Relaxed structures from a DFT study of SiH2(NEt2)2 adsorbed on bare NiSi(010), in the setting Pnma, whose b is the shortest axis

They can include metastable forms and reference structures, such as a clean host or a free molecule. Learned potentials proposed many of the starting structures, and made any amorphous part.

A slab (C8H22N2Ni80Si81), relaxed in r2SCAN+rVV10 with the first 64 atoms held:
193
Lattice="15.057 0 0 -1.2938 15.0013 0 0 0 31" pbc="T T F"
Si 0.959 0.353 5
Si 8.488 0.353 5
Si 4.033 0.986 5
Si 11.562 0.986 5
Ni 6.283 1.199 5
Ni 13.811 1.199 5
Ni 0.978 2.612 5
Ni 8.506 2.612 5
Si 4.4 4.103 5
Si 11.929 4.103 5
Si -0.054 4.736 5
Si 7.474 4.736 5
Ni 2.195 4.949 5
Ni 9.724 4.949 5
Ni 4.419 6.363 5
Ni 11.947 6.363 5
Si 0.312 7.853 5
Si 7.841 7.853 5
Si 3.386 8.487 5
Si 10.915 8.487 5
Ni 5.636 8.699 5
Ni 13.165 8.699 5
Ni 0.331 10.113 5
Ni 7.859 10.113 5
Si 3.753 11.604 5
Si 11.282 11.604 5
Si -0.701 12.237 5
Si 6.827 12.237 5
Ni 1.548 12.45 5
Ni 9.077 12.45 5
Ni 3.772 13.863 5
Ni 11.3 13.863 5
Ni 2.463 1.138 6.674
Ni 9.991 1.138 6.674
Ni 4.686 2.551 6.674
Ni 12.215 2.551 6.674
Si 6.936 2.764 6.674
Si 14.464 2.764 6.674
Si 2.482 3.398 6.674
Si 10.01 3.398 6.674
Ni 5.904 4.888 6.674
Ni 13.432 4.888 6.674
Ni 0.599 6.302 6.674
Ni 8.127 6.302 6.674
Si 2.848 6.515 6.674
Si 10.377 6.515 6.674
Si 5.922 7.148 6.674
Si 13.451 7.148 6.674
Ni 1.816 8.639 6.674
Ni 9.344 8.639 6.674
Ni 4.04 10.052 6.674
Ni 11.568 10.052 6.674
Si 6.289 10.265 6.674
Si 13.818 10.265 6.674
Si 1.835 10.898 6.674
Si 9.363 10.898 6.674
Ni 5.257 12.389 6.674
Ni 12.785 12.389 6.674
Ni -0.048 13.802 6.674
Ni 7.48 13.802 6.674
Si 2.201 14.015 6.674
Si 9.73 14.015 6.674
Si 5.275 14.649 6.674
Si 12.804 14.649 6.674
Si 8.353 0.463 8.187
Si 11.708 0.899 8.199
Si 11.816 4.181 8.219
Si 0.065 4.619 8.202
Si 0.19 7.967 8.194
Si 3.505 8.38 8.199
Si 3.639 11.709 8.203
Si 6.943 12.127 8.199
Ni 8.45 2.705 8.344
Ni 11.893 6.44 8.344
Ni 9.166 12.41 8.349
Ni 3.724 13.947 8.347
Si 1.056 0.296 8.424
Si 3.962 1.064 8.43
Ni 13.928 1.16 8.39
Ni 6.22 1.28 8.372
Ni 1.062 2.559 8.365
Si 4.48 4.049 8.418
Si 7.415 4.821 8.422
Ni 2.283 4.9 8.368
Ni 9.676 5.018 8.365
Ni 4.497 6.314 8.371
Si 7.927 7.798 8.425
Si 10.85 8.562 8.421
Ni 5.728 8.656 8.353
Ni 13.104 8.781 8.359
Ni 7.941 10.065 8.37
Ni 0.278 10.204 8.358
Si 11.365 11.557 8.421
Si -0.765 12.322 8.424
Ni 1.494 12.528 8.372
Ni 11.388 13.827 8.385
Ni 9.993 1.141 9.585
Ni 13.438 4.885 9.623
Ni 0.582 6.32 9.637
Ni 1.825 8.626 9.641
Ni 4.033 10.059 9.648
Ni 5.271 12.378 9.645
Ni 7.464 13.819 9.632
Ni 12.218 2.548 9.727
Si 10.065 3.372 9.921
Si 2.806 6.582 9.916
Si 13.509 7.127 9.902
Si 6.256 10.332 9.918
Si 1.915 10.861 9.909
Si 9.673 14.094 9.895
Si 5.343 14.615 9.91
Si 14.436 2.83 9.952
Ni 4.673 2.622 10.237
Si 6.975 2.7 10.164
Si 2.352 3.4 10.189
Ni 5.973 4.888 10.24
Ni 8.124 6.374 10.246
Si 10.42 6.462 10.155
Si 5.862 7.181 10.162
Ni 9.418 8.642 10.246
Ni 11.549 10.13 10.241
Si 13.833 10.184 10.155
Si 9.287 10.935 10.165
Ni 12.849 12.406 10.246
Ni -0.026 13.856 10.247
Si 2.267 13.937 10.168
Si 12.776 14.732 10.228
Ni 2.549 1.125 10.287
Si 11.143 1.175 11.541
Ni 8.857 2.338 11.529
Si -0.414 5.038 11.541
Ni 1.899 5.244 11.507
Ni 12.304 6.118 11.536
Ni 5.349 9.023 11.531
Ni 0.673 9.848 11.514
Ni 8.782 12.784 11.523
Ni 4.132 13.597 11.533
Si 8.714 0.012 11.593
Si 4.423 0.732 11.634
Ni 6.616 1.01 11.6
Si 12.097 3.837 11.582
Si 4.103 4.441 11.596
Ni 10.005 4.795 11.594
Ni 4.213 6.656 11.594
Si 0.532 7.537 11.591
Si 7.547 8.198 11.64
Ni 13.475 8.513 11.608
Si 3.047 8.678 11.585
Ni 7.647 10.419 11.61
Si 4.001 11.27 11.601
Si -0.317 11.945 11.58
Si 10.982 11.958 11.633
Ni 1.883 12.25 11.603
Si 6.479 12.438 11.602
Ni 11.083 14.181 11.563
Si 0.794 0.612 11.699
Si 7.817 4.472 11.654
Si 11.271 8.233 11.653
Ni 13.433 1.65 11.793
Ni 0.665 2.915 11.78
H 1.15 2.89 13.289
H 13.308 1.36 13.379
H 1.632 13.805 13.474
H 12.689 14.213 13.486
N 0.647 0.397 13.627
Si 14.771 2.066 13.609
H -0.898 13.312 13.781
H 2.53 1.283 13.897
C 13.613 14.216 14.072
C 1.94 0.505 14.387
H 11.792 3.402 14.358
C 1.447 14.223 14.47
H -0.15 5.506 14.83
H 2.422 14.441 14.908
N 14.475 2.795 15.116
H 0.966 13.456 15.077
H 1.366 3.533 15.23
H 1.694 0.868 15.39
C 12.103 3.628 15.38
H 12.428 4.667 15.402
C 13.296 14.194 15.554
H 12.817 1.649 15.721
C 13.197 2.67 15.831
C 0.422 3.643 15.769
C 0.065 5.121 15.83
H 12.632 13.352 15.753
H 14.085 0.104 15.872
H 11.225 3.523 16.023
H 0.903 5.686 16.241
H -0.871 14.068 16.171
H 14.254 5.304 16.464
H 0.597 3.26 16.784
H 13.406 2.804 16.898

A slab (C8H22N2Ni80Si81), relaxed in r2SCAN+rVV10 with the first 64 atoms held:
193
Lattice="15.057 0 0 -1.2938 15.0013 0 0 0 31" pbc="T T F"
Si 0.959 0.353 5
Si 8.488 0.353 5
Si 4.033 0.986 5
Si 11.562 0.986 5
Ni 6.283 1.199 5
Ni 13.811 1.199 5
Ni 0.978 2.612 5
Ni 8.506 2.612 5
Si 4.4 4.103 5
Si 11.929 4.103 5
Si -0.054 4.736 5
Si 7.474 4.736 5
Ni 2.195 4.949 5
Ni 9.724 4.949 5
Ni 4.419 6.363 5
Ni 11.947 6.363 5
Si 0.312 7.853 5
Si 7.841 7.853 5
Si 3.386 8.487 5
Si 10.915 8.487 5
Ni 5.636 8.699 5
Ni 13.165 8.699 5
Ni 0.331 10.113 5
Ni 7.859 10.113 5
Si 3.753 11.604 5
Si 11.282 11.604 5
Si -0.701 12.237 5
Si 6.827 12.237 5
Ni 1.548 12.45 5
Ni 9.077 12.45 5
Ni 3.772 13.863 5
Ni 11.3 13.863 5
Ni 2.463 1.138 6.674
Ni 9.991 1.138 6.674
Ni 4.686 2.551 6.674
Ni 12.215 2.551 6.674
Si 6.936 2.764 6.674
Si 14.464 2.764 6.674
Si 2.482 3.398 6.674
Si 10.01 3.398 6.674
Ni 5.904 4.888 6.674
Ni 13.432 4.888 6.674
Ni 0.599 6.302 6.674
Ni 8.127 6.302 6.674
Si 2.848 6.515 6.674
Si 10.377 6.515 6.674
Si 5.922 7.148 6.674
Si 13.451 7.148 6.674
Ni 1.816 8.639 6.674
Ni 9.344 8.639 6.674
Ni 4.04 10.052 6.674
Ni 11.568 10.052 6.674
Si 6.289 10.265 6.674
Si 13.818 10.265 6.674
Si 1.835 10.898 6.674
Si 9.363 10.898 6.674
Ni 5.257 12.389 6.674
Ni 12.785 12.389 6.674
Ni -0.048 13.802 6.674
Ni 7.48 13.802 6.674
Si 2.201 14.015 6.674
Si 9.73 14.015 6.674
Si 5.275 14.649 6.674
Si 12.804 14.649 6.674
Si 0.862 0.49 8.2
Si 4.118 0.881 8.22
Si 4.275 4.211 8.201
Si 7.6 4.622 8.192
Si 7.723 7.967 8.196
Si 11.03 8.386 8.201
Si 11.162 11.709 8.2
Si -0.581 12.113 8.188
Ni 6.363 1.151 8.344
Ni 13.253 8.661 8.345
Ni 1.645 12.402 8.345
Ni 11.253 13.948 8.349
Si 8.567 0.292 8.421
Si 11.508 1.063 8.421
Ni 13.768 1.282 8.383
Ni 8.592 2.555 8.357
Ni 0.932 2.723 8.384
Si 12.02 4.048 8.422
Si -0.117 4.827 8.424
Ni 9.822 4.902 8.365
Ni 2.136 5.028 8.366
Ni 12.03 6.317 8.376
Ni 4.362 6.446 8.368
Si 0.399 7.79 8.429
Si 3.323 8.563 8.421
Ni 5.579 8.775 8.371
Ni 0.417 10.058 8.376
Ni 7.808 10.204 8.353
Si 3.842 11.553 8.422
Si 6.764 12.32 8.426
Ni 9.022 12.528 8.37
Ni 3.844 13.822 8.365
Ni 4.682 2.555 9.624
Ni 5.926 4.872 9.633
Ni 8.114 6.312 9.633
Ni 9.35 8.637 9.646
Ni 11.556 10.066 9.649
Ni 12.802 12.376 9.632
Ni -0.046 13.804 9.588
Ni 2.458 1.143 9.735
Si 6.909 2.816 9.903
Si 2.556 3.38 9.948
Si 10.331 6.602 9.905
Si 5.996 7.112 9.91
Si 13.777 10.331 9.914
Si 9.433 10.874 9.919
Si 2.172 14.067 9.922
Si 12.885 14.602 9.898
Ni 10.07 1.12 10.243
Ni 12.228 2.614 10.243
Si 14.547 2.741 10.219
Si 9.916 3.392 10.155
Ni 13.495 4.916 10.25
Si 2.862 6.386 10.188
Si 13.372 7.206 10.163
Ni 1.886 8.631 10.243
Ni 4.032 10.122 10.24
Si 6.327 10.209 10.162
Si 1.768 10.934 10.167
Ni 5.329 12.394 10.247
Ni 7.476 13.877 10.248
Si 9.774 13.941 10.167
Si 5.216 14.688 10.157
Ni 0.579 6.386 10.285
Ni 6 1.534 11.543
Si 4.748 3.769 11.541
Si 11.608 4.471 11.533
Ni 9.432 5.262 11.497
Ni 4.746 6.096 11.5
Ni 12.863 9.031 11.539
Ni 8.206 9.855 11.531
Ni 1.247 12.779 11.533
Ni 11.66 13.597 11.526
Si -0.108 14.963 11.54
Si 11.941 0.717 11.638
Ni 14.146 1.012 11.568
Si 3.743 1.12 11.599
Ni 8.286 2.905 11.615
Si 7.142 4.934 11.587
Ni 11.724 6.685 11.595
Si 8.063 7.532 11.581
Si 0.01 8.227 11.626
Si 3.752 8.22 11.595
Ni 5.949 8.519 11.59
Si 10.557 8.704 11.603
Ni 0.113 10.433 11.603
Si 11.512 11.275 11.604
Si 7.195 11.975 11.641
Ni 9.4 12.264 11.613
Si -1.06 12.438 11.592
Ni 3.593 14.128 11.599
Si 8.199 0.685 11.658
Si 0.229 4.58 11.705
Si 3.462 11.921 11.658
Ni 1.422 2.304 11.763
Ni 2.55 4.668 11.775
H 1.067 2.173 13.311
H 2.546 5.1 13.319
H 13.867 2.825 13.547
Si 1.796 3.633 13.592
N 0.093 4.488 13.658
H 0.789 6.462 13.65
H 12.379 4.883 13.993
H 14.166 6.293 14.117
C 14.109 3.592 14.287
C 0.104 5.862 14.253
H 3.976 0.878 14.57
C 12.84 4.267 14.767
N 2.586 3.208 15.037
H 12.121 3.488 15.028
H 1.575 1.391 15.139
H 14.588 3.08 15.129
H 3.707 4.966 15.077
H 4.656 3.516 15.292
C 3.63 0.998 15.599
C 3.707 3.991 15.572
H 12.997 4.889 15.648
C 2.398 1.89 15.655
C 0.539 5.915 15.706
H 1.599 5.688 15.806
H 3.386 0.009 15.992
H 0.372 6.924 16.085
H 4.457 1.396 16.189
H -0.015 5.22 16.338
H 2.075 2.019 16.695
C 3.658 4.181 17.081
H 2.704 4.603 17.401
H 4.454 4.86 17.391
H 3.804 3.239 17.612

A slab (C8H22N2Ni80Si81), relaxed in r2SCAN+rVV10 with the first 64 atoms held:
193
Lattice="15.057 0 0 -1.2938 15.0013 0 0 0 31" pbc="T T F"
Si 0.959 0.353 5
Si 8.488 0.353 5
Si 4.033 0.986 5
Si 11.562 0.986 5
Ni 6.283 1.199 5
Ni 13.811 1.199 5
Ni 0.978 2.612 5
Ni 8.506 2.612 5
Si 4.4 4.103 5
Si 11.929 4.103 5
Si -0.054 4.736 5
Si 7.474 4.736 5
Ni 2.195 4.949 5
Ni 9.724 4.949 5
Ni 4.419 6.363 5
Ni 11.947 6.363 5
Si 0.312 7.853 5
Si 7.841 7.853 5
Si 3.386 8.487 5
Si 10.915 8.487 5
Ni 5.636 8.699 5
Ni 13.165 8.699 5
Ni 0.331 10.113 5
Ni 7.859 10.113 5
Si 3.753 11.604 5
Si 11.282 11.604 5
Si -0.701 12.237 5
Si 6.827 12.237 5
Ni 1.548 12.45 5
Ni 9.077 12.45 5
Ni 3.772 13.863 5
Ni 11.3 13.863 5
Ni 2.463 1.138 6.674
Ni 9.991 1.138 6.674
Ni 4.686 2.551 6.674
Ni 12.215 2.551 6.674
Si 6.936 2.764 6.674
Si 14.464 2.764 6.674
Si 2.482 3.398 6.674
Si 10.01 3.398 6.674
Ni 5.904 4.888 6.674
Ni 13.432 4.888 6.674
Ni 0.599 6.302 6.674
Ni 8.127 6.302 6.674
Si 2.848 6.515 6.674
Si 10.377 6.515 6.674
Si 5.922 7.148 6.674
Si 13.451 7.148 6.674
Ni 1.816 8.639 6.674
Ni 9.344 8.639 6.674
Ni 4.04 10.052 6.674
Ni 11.568 10.052 6.674
Si 6.289 10.265 6.674
Si 13.818 10.265 6.674
Si 1.835 10.898 6.674
Si 9.363 10.898 6.674
Ni 5.257 12.389 6.674
Ni 12.785 12.389 6.674
Ni -0.048 13.802 6.674
Ni 7.48 13.802 6.674
Si 2.201 14.015 6.674
Si 9.73 14.015 6.674
Si 5.275 14.649 6.674
Si 12.804 14.649 6.674
Si 8.355 0.469 8.184
Si 11.707 0.857 8.168
Si 11.808 4.228 8.181
Si 0.088 4.619 8.19
Si 0.184 7.975 8.187
Si 3.513 8.384 8.194
Si 3.632 11.732 8.198
Si 6.947 12.114 8.19
Ni 13.917 1.153 8.348
Ni 8.464 2.706 8.348
Ni 0.271 10.212 8.349
Ni 9.17 12.399 8.347
Si 1.046 0.292 8.419
Si 3.958 1.082 8.433
Ni 6.215 1.29 8.374
Ni 1.08 2.555 8.375
Si 7.412 4.827 8.412
Ni 2.318 4.884 8.401
Ni 9.662 5.037 8.389
Ni 4.505 6.309 8.383
Ni 11.89 6.462 8.358
Si 10.843 8.574 8.429
Ni 5.733 8.658 8.354
Ni 13.1 8.783 8.372
Ni 7.944 10.052 8.37
Si 11.366 11.538 8.425
Si -0.777 12.317 8.424
Ni 1.48 12.532 8.355
Ni 11.394 13.799 8.362
Ni 3.71 13.977 8.401
Si 4.517 4.017 8.464
Si 7.931 7.777 8.451
Ni 10.026 1.108 9.57
Ni 12.216 2.557 9.593
Ni 13.45 4.883 9.612
Ni 0.583 6.321 9.613
Ni 1.818 8.654 9.612
Ni 4.027 10.084 9.635
Ni 5.275 12.393 9.642
Ni 7.476 13.808 9.595
Si 14.424 2.839 9.89
Si 10.112 3.349 9.876
Si 2.794 6.629 9.893
Si 13.525 7.119 9.909
Si 6.253 10.342 9.908
Si 1.896 10.885 9.908
Si 9.7 14.073 9.898
Si 5.37 14.648 9.93
Si 7.02 2.692 10.13
Si 2.43 3.411 10.197
Ni 5.969 4.891 10.216
Si 10.388 6.447 10.174
Si 5.843 7.184 10.17
Si 13.857 10.2 10.171
Si 9.289 10.932 10.166
Ni -0.082 13.865 10.233
Si 2.197 13.946 10.161
Si 12.694 14.665 10.158
Ni 2.536 1.137 10.277
Ni 8.09 6.363 10.334
Ni 9.405 8.633 10.257
Ni 11.556 10.128 10.255
Ni 12.852 12.38 10.254
Ni 4.739 2.637 10.494
Ni 8.894 2.306 11.432
Si 8.761 0.004 11.527
Ni 13.497 1.536 11.505
Ni 1.877 5.295 11.49
Ni 12.277 6.083 11.496
Ni 5.342 9.031 11.514
Ni 0.69 9.85 11.53
Ni 8.766 12.792 11.524
Ni 4.074 13.653 11.483
Si 0.612 0.69 11.59
Si 11.195 1.213 11.561
Ni 0.739 2.919 11.586
Si 12.161 3.763 11.554
Si 4.071 4.56 11.627
Ni 10.022 4.728 11.58
Si -0.421 4.949 11.579
Ni 4.155 6.763 11.612
Si 0.552 7.526 11.575
Si 11.285 8.217 11.626
Ni 13.488 8.507 11.6
Si 3.014 8.79 11.576
Ni 7.65 10.408 11.599
Si 3.99 11.32 11.578
Si 10.971 11.96 11.645
Ni 1.859 12.268 11.614
Si 6.477 12.407 11.594
Ni 11.056 14.184 11.616
Ni 6.604 1.029 11.695
Si 7.789 4.426 11.68
Si 7.537 8.197 11.67
Si -0.344 11.969 11.659
Si 4.294 0.685 11.759
Si 5.488 2.714 12.784
H 2.511 2.717 13.101
H 6.555 1.583 13.233
H 4.449 3.939 13.194
N 6.935 4.059 13.365
H 5.654 5.724 13.358
N 4.137 1.474 13.538
H 8.327 2.528 13.738
H 2.086 1.225 13.899
C 2.813 2.04 13.907
H 9.628 4.66 13.907
C 6.425 5.309 14.013
H 7.235 6.044 14.008
H 2.018 13.919 14.047
H 5.55 0.086 14.218
C 7.916 3.381 14.288
C 4.634 0.537 14.599
C 9.06 4.259 14.757
C 2.349 14.445 14.949
H 7.36 2.979 15.141
C 2.748 2.779 15.229
H 3.366 3.675 15.227
H 9.75 3.646 15.339
H 1.716 3.102 15.379
C 5.887 5.12 15.418
H 8.742 5.097 15.377
H 4.899 1.128 15.482
H 5.223 4.257 15.481
H 1.47 14.817 15.475
H 2.842 13.713 15.59
H 5.313 6.003 15.701
H 3.028 2.156 16.079
H 6.679 4.984 16.155

A slab (C8H22N2Ni80Si81), relaxed in r2SCAN+rVV10 with the first 64 atoms held:
193
Lattice="15.057 0 0 -1.2938 15.0013 0 0 0 31" pbc="T T F"
Si 0.959 0.353 5
Si 8.488 0.353 5
Si 4.033 0.986 5
Si 11.562 0.986 5
Ni 6.283 1.199 5
Ni 13.811 1.199 5
Ni 0.978 2.612 5
Ni 8.506 2.612 5
Si 4.4 4.103 5
Si 11.929 4.103 5
Si -0.054 4.736 5
Si 7.474 4.736 5
Ni 2.195 4.949 5
Ni 9.724 4.949 5
Ni 4.419 6.363 5
Ni 11.947 6.363 5
Si 0.312 7.853 5
Si 7.841 7.853 5
Si 3.386 8.487 5
Si 10.915 8.487 5
Ni 5.636 8.699 5
Ni 13.165 8.699 5
Ni 0.331 10.113 5
Ni 7.859 10.113 5
Si 3.753 11.604 5
Si 11.282 11.604 5
Si -0.701 12.237 5
Si 6.827 12.237 5
Ni 1.548 12.45 5
Ni 9.077 12.45 5
Ni 3.772 13.863 5
Ni 11.3 13.863 5
Ni 2.463 1.138 6.674
Ni 9.991 1.138 6.674
Ni 4.686 2.551 6.674
Ni 12.215 2.551 6.674
Si 6.936 2.764 6.674
Si 14.464 2.764 6.674
Si 2.482 3.398 6.674
Si 10.01 3.398 6.674
Ni 5.904 4.888 6.674
Ni 13.432 4.888 6.674
Ni 0.599 6.302 6.674
Ni 8.127 6.302 6.674
Si 2.848 6.515 6.674
Si 10.377 6.515 6.674
Si 5.922 7.148 6.674
Si 13.451 7.148 6.674
Ni 1.816 8.639 6.674
Ni 9.344 8.639 6.674
Ni 4.04 10.052 6.674
Ni 11.568 10.052 6.674
Si 6.289 10.265 6.674
Si 13.818 10.265 6.674
Si 1.835 10.898 6.674
Si 9.363 10.898 6.674
Ni 5.257 12.389 6.674
Ni 12.785 12.389 6.674
Ni -0.048 13.802 6.674
Ni 7.48 13.802 6.674
Si 2.201 14.015 6.674
Si 9.73 14.015 6.674
Si 5.275 14.649 6.674
Si 12.804 14.649 6.674
Si 0.022 4.649 8.237
Si 0.224 7.926 8.228
Si 3.481 8.402 8.226
Si 3.662 11.694 8.224
Si 6.927 12.169 8.24
Si 8.417 0.415 8.256
Si 11.632 0.923 8.258
Ni 13.871 1.173 8.338
Ni 8.469 2.665 8.348
Si 11.841 4.173 8.253
Ni 2.257 4.915 8.342
Ni 4.47 6.317 8.332
Ni 7.914 10.075 8.341
Ni 0.309 10.172 8.327
Ni 3.741 13.934 8.342
Si 1.031 0.315 8.408
Si 3.992 1.052 8.409
Ni 6.249 1.254 8.356
Ni 1.037 2.576 8.36
Si 4.455 4.053 8.405
Si 7.424 4.786 8.403
Ni 9.678 5 8.363
Ni 11.897 6.424 8.392
Si 7.89 7.811 8.38
Si 10.879 8.534 8.381
Ni 5.711 8.672 8.378
Ni 13.129 8.757 8.373
Si 11.363 11.573 8.392
Si -0.734 12.292 8.391
Ni 9.15 12.42 8.389
Ni 1.513 12.512 8.359
Ni 11.356 13.836 8.385
Ni 0.594 6.292 9.724
Ni 1.827 8.622 9.71
Ni 4.042 10.074 9.706
Ni 5.268 12.397 9.717
Ni 9.984 1.129 9.79
Ni 12.203 2.561 9.787
Ni 13.434 4.868 9.77
Ni 7.475 13.807 9.822
Si 14.439 2.805 9.946
Si 2.82 6.564 9.937
Si 13.528 7.105 9.926
Si 1.894 10.864 9.928
Si 5.314 14.64 9.95
Si 10.045 3.373 9.952
Si 6.3 10.366 9.977
Si 9.697 14.075 9.977
Si 6.953 2.718 10.121
Si 2.426 3.432 10.127
Si 5.748 7.115 10.112
Ni 9.365 8.623 10.149
Si 13.88 10.223 10.111
Si 9.344 10.85 10.076
Si 2.244 13.96 10.128
Si 12.787 14.669 10.099
Ni 2.523 1.133 10.2
Ni 4.661 2.619 10.213
Ni 5.939 4.867 10.194
Ni 8.088 6.338 10.174
Si 10.36 6.502 10.152
Ni 11.585 10.081 10.154
Ni 12.895 12.382 10.194
Ni -0.037 13.846 10.195
Si 7.481 8.143 11.422
Ni 13.647 1.392 11.531
Ni 12.143 6.262 11.493
Ni 13.408 8.57 11.54
Ni 5.377 8.956 11.485
Ni 0.622 9.882 11.537
Ni 8.947 12.508 11.504
Si 8.549 0.179 11.646
Ni 6.471 1.101 11.597
Si 11.357 1.133 11.612
Ni 8.728 2.46 11.557
Ni 0.844 2.819 11.588
Si 12.045 3.946 11.61
Si -0.3 4.82 11.632
Ni 9.925 4.841 11.586
Ni 1.966 5.213 11.552
Si 0.458 7.57 11.615
Si 3.063 8.666 11.631
Si 3.919 11.342 11.598
Si 11.162 11.853 11.591
Ni 1.81 12.301 11.585
Si 6.571 12.432 11.6
Ni 4.044 13.661 11.554
Ni 11.182 14.088 11.575
Si 0.743 0.592 11.659
Si 4.294 0.755 11.659
Si 4.131 4.392 11.667
Si 7.723 4.528 11.667
Ni 4.197 6.63 11.653
Si 11.152 8.393 11.7
Si -0.384 11.994 11.671
Ni 7.728 10.325 11.792
H 11.242 11.16 12.987
Si 9.482 10.712 13.188
H 8.765 7.736 13.292
H 8.006 9.96 13.314
N 10.461 8.978 13.428
H 12.377 9.784 13.789
H 10.153 6.982 14.015
C 9.576 7.911 14.006
H 12.594 7.256 14.063
H 10.105 14.143 14.106
C 11.646 9.195 14.352
N 9.428 11.542 14.693
H 11.444 12.089 14.697
H 7.373 11.193 14.828
C 12.32 7.937 14.873
H 7.813 12.872 15.013
C 10.317 13.851 15.139
H 11.299 9.809 15.186
C 10.53 12.347 15.234
H 8.286 9.033 15.347
C 8.116 11.852 15.283
C 8.987 8.2 15.372
H 13.243 8.236 15.373
H 11.22 14.373 15.46
H 11.709 7.396 15.594
H 8.439 7.313 15.698
H 9.492 14.197 15.764
H 9.748 8.418 16.122
H 10.701 12.06 16.279
C 8.082 11.686 16.795
H 8.413 10.689 17.091
H 7.061 11.829 17.152
H 8.712 12.418 17.302

The free adsorbate (C8H22N2Si), relaxed in r2SCAN+rVV10:
33
C8H22N2Si
Si -0.006 0.255 -1.272
H -1.224 -0.051 -2.063
H 1.049 0.995 -2.007
C -2.927 1.977 0.103
C -1.803 1.097 0.638
N -0.517 1.319 -0.021
C 0.444 2.126 0.716
C 0.013 3.573 0.925
H -2.696 3.035 0.226
H -3.075 1.79 -0.962
H -3.866 1.765 0.621
H -1.682 1.252 1.717
H -2.1 0.047 0.521
H 0.656 1.672 1.697
H 1.387 2.114 0.16
H -0.886 3.635 1.54
H -0.194 4.054 -0.032
H 0.8 4.132 1.435
C -0.353 -2.761 0.858
C -0.171 -2.436 -0.621
N 0.672 -1.278 -0.888
C 2.047 -1.36 -0.406
C 2.828 -2.531 -0.988
H -0.75 -1.899 1.4
H 0.59 -3.047 1.327
H -1.047 -3.595 0.982
H 0.231 -3.317 -1.137
H -1.147 -2.243 -1.074
H 2.547 -0.427 -0.683
H 2.085 -1.41 0.692
H 2.428 -3.491 -0.657
H 2.798 -2.507 -2.079
H 3.87 -2.483 -0.668
